Relaxed structures from a DFT study of an adlayer of atomic H on Al-terminated NiAl(100)

They can include metastable forms and reference structures, such as a clean host or a free molecule. Learned potentials proposed many of the starting structures, and made any amorphous part.

A slab (Al48H23Ni36), relaxed in rev-vdW-DF2 with the first 48 atoms held:
107
Lattice="10.3862 0 0 -3.9947 9.5872 0 0 0 22.5" pbc="T T F"
Al 1.997 0.4 6
Al 5.992 1.198 6
Al -0.399 1.997 6
Al 3.595 2.796 6
Al 7.59 3.595 6
Al 1.198 4.394 6
Al 5.193 5.193 6
Al -1.198 5.992 6
Al 2.796 6.791 6
Al 6.791 7.59 6
Al 0.399 8.389 6
Al 4.394 9.188 6
Ni 0 0 7.44
Ni 3.995 0.799 7.44
Ni 7.989 1.598 7.44
Ni 1.598 2.397 7.44
Ni 5.593 3.196 7.44
Ni -0.799 3.995 7.44
Ni 3.196 4.794 7.44
Ni 7.19 5.593 7.44
Ni 0.799 6.392 7.44
Ni 4.794 7.19 7.44
Ni -1.598 7.989 7.44
Ni 2.397 8.788 7.44
Al 1.997 0.4 8.881
Al 5.992 1.198 8.881
Al -0.399 1.997 8.881
Al 3.595 2.796 8.881
Al 7.59 3.595 8.881
Al 1.198 4.394 8.881
Al 5.193 5.193 8.881
Al -1.198 5.992 8.881
Al 2.796 6.791 8.881
Al 6.791 7.59 8.881
Al 0.399 8.389 8.881
Al 4.394 9.188 8.881
Ni 0 0 10.321
Ni 3.995 0.799 10.321
Ni 7.989 1.598 10.321
Ni 1.598 2.397 10.321
Ni 5.593 3.196 10.321
Ni -0.799 3.995 10.321
Ni 3.196 4.794 10.321
Ni 7.19 5.593 10.321
Ni 0.799 6.392 10.321
Ni 4.794 7.19 10.321
Ni -1.598 7.989 10.321
Ni 2.397 8.788 10.321
Al 2 0.404 11.721
Al 5.99 1.206 11.738
Al -0.402 2.007 11.733
Al 3.594 2.783 11.729
Al 7.593 3.585 11.736
Al 1.187 4.38 11.73
Al 5.217 5.175 11.691
Al -1.192 5.988 11.726
Al 2.774 6.809 11.689
Al 6.807 7.594 11.7
Al 0.395 8.391 11.723
Al 4.386 9.206 11.715
H 3.987 5.994 13.049
Ni 4.867 7.275 13.141
Ni -1.607 7.987 13.118
Ni 0 0.016 13.194
Ni 3.998 0.806 13.21
Ni 7.988 1.583 13.222
Ni 1.598 2.373 13.235
Ni 5.575 3.229 13.232
Ni -0.802 4.01 13.224
Ni 3.119 4.67 13.246
Ni 7.175 5.582 13.196
Ni 0.839 6.383 13.213
Ni 2.383 8.778 13.211
Al 2.008 0.287 14.593
Al 6.002 1.188 14.592
Al -0.4 1.989 14.602
Al 7.589 3.595 14.592
Al 1.16 4.391 14.638
Al 5.214 5.285 14.629
Al -1.226 6.099 14.577
Al 2.831 6.835 14.611
Al 6.815 7.599 14.572
Al 0.316 8.366 14.571
Al 4.425 9.101 14.615
Al 3.593 2.766 14.651
H 0 0.07 14.764
H 4.024 0.818 14.768
H 8.005 1.548 14.771
H 1.597 2.317 14.787
H 5.569 3.233 14.781
H -0.833 4.053 14.772
H 3.168 4.763 14.804
H 7.22 5.549 14.761
H 0.857 6.367 14.77
H 2.334 8.816 14.766
H 2.027 0.389 16.174
H 5.992 1.226 16.172
H -0.424 2.038 16.183
H 3.596 2.784 16.23
H 7.571 3.582 16.173
H 1.185 4.365 16.217
H 5.138 5.223 16.206
H -1.175 5.992 16.156
H 2.872 6.76 16.19
H 6.796 7.592 16.157
H 0.414 8.375 16.152
H 4.373 9.199 16.194
